Relaxed structures: I4/mmm HfH2(101) on Pmc21 AlGaN2(100) [wurtzite (11-20)]

6 cells of HfH2(101) on 2 of AlGaN2(100), with [10-1] along [010]; the film is strained by −1.5% and −1.7% in the plane and +2.0% along its normal. The learned potential PET-MAD placed the film on the substrate, for up to three pairs of terminations. DFT then relaxed up to 6 Å on each side of the interface, with the rest of the substrate held and the rest of the film rigid, and the same atoms of each slab alone.

The interface (24 Al, 24 Ga, 48 H, 24 Hf and 48 N atoms), relaxed in r2SCAN+rVV10:
168
Lattice="0 5.4351 0 -10.1755 0 0 0 0 43.2" pbc="T T F"
N -6.941 1.844 7.185
N -1.853 1.844 7.185
N -9.486 3.591 7.185
N -4.398 3.591 7.185
Al -5.182 1.993 7.396
Al -0.094 1.993 7.396
Al -7.726 3.441 7.4
Al -2.639 3.441 7.4
Ga -7.622 0.9 8.701
Ga -2.534 0.9 8.701
Ga -10.166 4.534 8.702
Ga -5.078 4.534 8.702
N -9.578 0.937 8.753
N -4.49 0.937 8.753
N -7.035 4.497 8.754
N -1.947 4.497 8.754
Al -10.173 1.819 10.343
N -6.981 1.841 10.319
Al -5.085 1.819 10.343
N -1.893 1.841 10.319
N -9.526 3.593 10.319
Al -7.63 3.615 10.344
N -4.438 3.593 10.319
Al -2.542 3.615 10.344
N -9.587 0.94 11.896
Ga -7.629 0.913 11.893
N -4.5 0.94 11.896
Ga -2.541 0.913 11.893
Ga -10.172 4.521 11.893
N -7.043 4.494 11.897
Ga -5.084 4.521 11.893
N -1.956 4.494 11.897
Al -5.088 1.816 13.461
Al 0 1.816 13.461
N -6.976 1.854 13.461
N -1.889 1.854 13.461
N -9.52 3.581 13.461
Al -7.632 3.619 13.461
N -4.433 3.581 13.461
Al -2.544 3.619 13.461
N -9.595 0.944 15.032
Ga -7.634 0.915 15.032
N -4.507 0.944 15.032
Ga -2.546 0.915 15.032
N -7.051 4.491 15.032
Ga -5.09 4.52 15.032
N -1.963 4.491 15.032
Ga -0.002 4.52 15.032
Al -5.088 1.816 16.603
Al 0 1.816 16.603
N -6.976 1.854 16.603
N -1.889 1.854 16.603
N -9.52 3.581 16.603
Al -7.632 3.619 16.603
N -4.433 3.581 16.603
Al -2.544 3.619 16.603
N -9.595 0.944 18.174
Ga -7.634 0.915 18.174
N -4.507 0.944 18.174
Ga -2.546 0.915 18.174
N -7.051 4.491 18.174
Ga -5.09 4.52 18.174
N -1.963 4.491 18.174
Ga -0.002 4.52 18.174
Al -10.17 1.817 19.737
Al -5.097 1.819 19.747
N -1.888 1.853 19.723
N -9.522 3.585 19.746
N -4.437 3.587 19.747
Al -2.544 3.616 19.733
N -6.984 1.845 19.76
Al -7.631 3.618 19.763
N -9.573 0.937 21.294
Ga -2.57 0.906 21.265
N -4.523 0.952 21.324
Ga -10.168 4.528 21.312
Ga -5.108 4.53 21.308
N -1.956 4.503 21.289
Ga -7.619 0.909 21.351
N -7.055 4.478 21.353
Al -0.001 1.818 22.835
N -1.872 1.883 22.761
Al -2.564 3.615 22.831
Al -5.082 1.824 22.932
N -9.488 3.565 22.876
N -4.444 3.593 22.878
N -6.981 1.826 22.958
Al -7.593 3.608 22.978
Ga -2.383 0.984 24.35
N -9.75 0.914 24.39
N -4.337 0.965 24.409
N -1.977 4.421 24.397
Ga -0.003 4.442 24.421
Ga -5.041 4.614 24.399
Ga -7.72 0.924 24.552
N -7.012 4.494 24.552
H -0.35 2.838 26.125
H -4.047 2.911 26.073
H -7.242 2.744 26.228
H -8.692 0.128 26.445
H -5.808 0.245 26.381
Hf -0.339 0.931 26.425
Hf -2.181 3.66 26.375
Hf -4.001 0.992 26.543
H -2.184 0.122 26.555
Hf -8.902 3.712 26.892
Hf -5.659 3.786 26.911
Hf -7.255 1.177 27.28
H -2.187 1.84 27.445
H -3.867 4.52 27.508
H -0.49 4.502 27.51
H -9.095 1.828 27.61
H -5.463 1.901 27.636
H -7.291 4.594 27.688
H -3.843 0.846 28.838
H -0.535 0.836 28.822
H -2.185 3.585 28.768
H -9.032 3.508 28.927
H -5.523 3.524 28.951
H -7.283 0.732 29.214
Hf -2.186 1.714 29.538
Hf -3.843 4.413 29.574
Hf -0.527 4.408 29.563
Hf -9.04 1.624 29.672
Hf -5.515 1.634 29.682
Hf -7.28 4.252 29.66
H -3.844 2.512 30.341
H -0.529 2.509 30.34
H -2.183 5.241 30.312
H -7.279 2.39 30.415
H -8.979 5.145 30.364
H -5.573 5.15 30.369
H -8.969 1.425 31.684
H -5.577 1.425 31.684
H -2.185 1.425 31.684
H -7.273 4.142 31.684
H -3.881 4.142 31.684
H -0.489 4.142 31.684
Hf -7.273 2.253 32.391
Hf -3.881 2.253 32.391
Hf -0.49 2.253 32.391
Hf -8.969 4.971 32.391
Hf -5.577 4.971 32.391
Hf -2.186 4.971 32.391
H -7.27 0.361 33.157
H -3.878 0.361 33.157
H -0.486 0.361 33.157
H -8.966 3.079 33.157
H -5.574 3.079 33.157
H -2.182 3.079 33.157
H -7.272 2.03 34.463
H -3.88 2.03 34.463
H -0.488 2.03 34.463
H -8.968 4.747 34.463
H -5.576 4.747 34.463
H -2.184 4.747 34.463
Hf -7.27 0.122 35.19
Hf -3.878 0.122 35.19
Hf -0.486 0.122 35.19
Hf -8.966 2.84 35.19
Hf -5.574 2.84 35.19
Hf -2.182 2.84 35.19
H -8.964 0.973 36.026
H -5.573 0.973 36.026
H -2.181 0.973 36.026
H -7.269 3.691 36.026
H -3.877 3.691 36.026
H -0.485 3.691 36.026

The strained slab of I4/mmm HfH2(101) alone (48 H and 24 Hf atoms), relaxed in r2SCAN+rVV10:
72
Lattice="0 5.4351 0 -10.1755 0 0 0 0 23.04" pbc="T T F"
H -9.391 0.437 6.496
H -5.999 0.437 6.496
H -2.608 0.437 6.496
H -7.695 3.154 6.496
H -4.303 3.154 6.496
H -0.912 3.154 6.496
Hf -7.695 1.306 7.378
Hf -4.303 1.306 7.378
Hf -0.912 1.306 7.378
Hf -9.391 4.023 7.378
Hf -5.999 4.023 7.378
Hf -2.608 4.023 7.378
H -9.391 2.121 8.059
H -5.999 2.121 8.059
H -2.608 2.121 8.059
H -7.695 4.839 8.059
H -4.303 4.839 8.059
H -0.912 4.839 8.059
H -7.694 1.094 9.368
H -4.303 1.094 9.368
H -0.911 1.094 9.368
H -9.39 3.811 9.368
H -5.999 3.811 9.368
H -2.607 3.811 9.368
Hf -9.39 1.905 10.137
Hf -5.998 1.905 10.137
Hf -2.607 1.905 10.137
Hf -7.694 4.623 10.137
Hf -4.302 4.623 10.137
Hf -0.911 4.623 10.137
H -9.39 0.005 10.85
H -5.998 0.005 10.85
H -2.606 0.005 10.85
H -7.694 2.723 10.85
H -4.302 2.723 10.85
H -0.91 2.723 10.85
H -9.388 1.65 12.179
H -5.996 1.65 12.179
H -2.604 1.65 12.179
H -7.692 4.367 12.179
H -4.3 4.367 12.179
H -0.908 4.367 12.179
Hf -7.693 2.478 12.886
Hf -4.301 2.478 12.886
Hf -0.909 2.478 12.886
Hf -9.389 5.196 12.886
Hf -5.997 5.196 12.886
Hf -2.605 5.196 12.886
H -7.689 0.586 13.653
H -4.297 0.586 13.653
H -0.905 0.586 13.653
H -9.385 3.304 13.653
H -5.993 3.304 13.653
H -2.601 3.304 13.653
H -7.691 2.255 14.958
H -4.299 2.255 14.958
H -0.907 2.255 14.958
H -9.387 4.973 14.958
H -5.995 4.973 14.958
H -2.603 4.973 14.958
Hf -7.689 0.347 15.686
Hf -4.298 0.347 15.686
Hf -0.906 0.347 15.686
Hf -9.385 3.065 15.686
Hf -5.993 3.065 15.686
Hf -2.602 3.065 15.686
H -9.384 1.198 16.521
H -5.992 1.198 16.521
H -2.6 1.198 16.521
H -7.688 3.916 16.521
H -4.296 3.916 16.521
H -0.904 3.916 16.521

The interface (24 Al, 24 Ga, 48 H, 24 Hf and 48 N atoms), relaxed in r2SCAN+rVV10:
168
Lattice="0 5.4351 0 -10.1755 0 0 0 0 43.2" pbc="T T F"
N -9.56 0.947 7.213
N -4.472 0.947 7.213
N -7.017 4.485 7.213
N -1.93 4.485 7.213
Ga -7.752 0.736 7.393
Ga -2.664 0.736 7.393
Ga -5.208 4.695 7.393
Ga -0.12 4.695 7.393
Al -10.172 1.836 8.721
N -6.972 1.845 8.746
Al -5.084 1.836 8.721
N -1.884 1.845 8.746
N -9.519 3.588 8.747
Al -7.631 3.597 8.72
N -4.431 3.588 8.747
Al -2.543 3.597 8.72
Ga -7.635 0.906 10.346
Ga -2.547 0.906 10.346
N -9.597 0.953 10.323
N -4.509 0.953 10.323
N -7.054 4.481 10.322
Ga -5.092 4.528 10.347
N -1.966 4.481 10.322
Ga -0.004 4.528 10.347
N -6.981 1.85 11.896
Al -5.09 1.818 11.897
N -1.894 1.85 11.896
Al -0.002 1.818 11.897
N -9.526 3.585 11.896
Al -7.634 3.617 11.897
N -4.438 3.585 11.896
Al -2.546 3.617 11.897
N -9.595 0.944 13.465
Ga -7.634 0.915 13.465
N -4.507 0.944 13.465
Ga -2.546 0.915 13.465
N -7.051 4.491 13.465
Ga -5.09 4.52 13.465
N -1.963 4.491 13.465
Ga -0.002 4.52 13.465
Al -5.088 1.816 15.036
Al 0 1.816 15.036
N -6.976 1.854 15.036
N -1.889 1.854 15.036
N -9.52 3.581 15.036
Al -7.632 3.619 15.036
N -4.433 3.581 15.036
Al -2.544 3.619 15.036
N -9.595 0.944 16.607
Ga -7.634 0.915 16.607
N -4.507 0.944 16.607
Ga -2.546 0.915 16.607
N -7.051 4.491 16.607
Ga -5.09 4.52 16.607
N -1.963 4.491 16.607
Ga -0.002 4.52 16.607
Al -5.088 1.816 18.177
Al 0 1.816 18.177
N -6.976 1.854 18.177
N -1.889 1.854 18.177
N -9.52 3.581 18.177
Al -7.632 3.619 18.177
N -4.433 3.581 18.177
Al -2.544 3.619 18.177
Ga -7.636 0.907 19.739
N -4.499 0.939 19.735
N -7.045 4.492 19.724
Ga -5.084 4.522 19.732
N -9.595 0.947 19.761
Ga -2.539 0.923 19.765
N -1.956 4.501 19.753
Ga -0.003 4.521 19.765
N -6.982 1.839 21.307
Al -5.079 1.823 21.289
Al -0.002 1.823 21.34
N -1.884 1.859 21.348
Al -7.653 3.599 21.265
N -4.406 3.579 21.28
Al -2.517 3.635 21.336
N -9.539 3.598 21.355
N -4.439 0.918 22.821
N -7.018 4.498 22.761
Ga -5.096 4.548 22.796
Ga -7.677 0.867 22.869
N -9.629 0.956 22.941
Ga -2.49 0.95 22.967
Ga -10.138 4.518 23.017
N -1.954 4.509 22.95
Al -5.074 1.78 24.318
Al -7.433 3.523 24.27
N -6.918 1.697 24.393
N -4.623 3.563 24.355
Al -2.758 3.661 24.435
Al -0.008 1.935 24.49
N -9.28 3.555 24.463
N -1.96 1.94 24.615
H -5.051 0.238 25.86
H -8.752 0.183 26.066
H -1.512 0.016 26.236
H -6.897 2.93 26.354
H -3.353 2.881 26.436
Hf -6.902 0.997 26.465
H -0.21 2.717 26.457
Hf -5.099 3.761 26.52
Hf -3.314 0.973 26.643
Hf -8.685 3.714 26.709
Hf -1.751 3.743 27.127
Hf -0.014 0.919 27.196
H -5.122 1.81 27.449
H -6.869 4.592 27.474
H -8.468 1.843 27.582
H -3.513 4.611 27.6
H -1.77 1.802 27.669
H -0.03 4.485 27.726
H -6.838 0.922 28.808
H -3.482 0.897 28.83
H -5.175 3.639 28.795
H -8.517 3.598 28.903
H -1.797 3.567 29.092
H -0.059 0.857 29.155
Hf -5.17 1.763 29.528
Hf -6.839 4.484 29.567
Hf -3.517 4.472 29.645
Hf -8.49 1.744 29.663
Hf -1.825 1.687 29.723
Hf -0.041 4.396 29.729
H -6.816 2.589 30.339
H -5.186 5.315 30.343
H -0.075 2.505 30.411
H -3.51 2.564 30.362
H -1.776 5.231 30.407
H -8.519 5.271 30.38
H -8.555 1.529 31.711
H -5.163 1.529 31.711
H -1.771 1.529 31.711
H -6.859 4.246 31.711
H -3.467 4.246 31.711
H -0.075 4.246 31.711
Hf -6.859 2.357 32.419
Hf -3.467 2.357 32.419
Hf -0.076 2.357 32.419
Hf -8.555 5.075 32.419
Hf -5.163 5.075 32.419
Hf -1.771 5.075 32.419
H -6.855 0.465 33.185
H -3.464 0.465 33.185
H -0.072 0.465 33.185
H -8.551 3.183 33.185
H -5.16 3.183 33.185
H -1.768 3.183 33.185
H -6.858 2.134 34.49
H -3.466 2.134 34.49
H -0.074 2.134 34.49
H -8.553 4.851 34.49
H -5.162 4.851 34.49
H -1.77 4.851 34.49
Hf -6.856 0.226 35.218
Hf -3.464 0.226 35.218
Hf -0.072 0.226 35.218
Hf -8.552 2.943 35.218
Hf -5.16 2.943 35.218
Hf -1.768 2.943 35.218
H -8.55 1.077 36.053
H -5.159 1.077 36.053
H -1.767 1.077 36.053
H -6.854 3.794 36.053
H -3.462 3.794 36.053
H -0.071 3.794 36.053
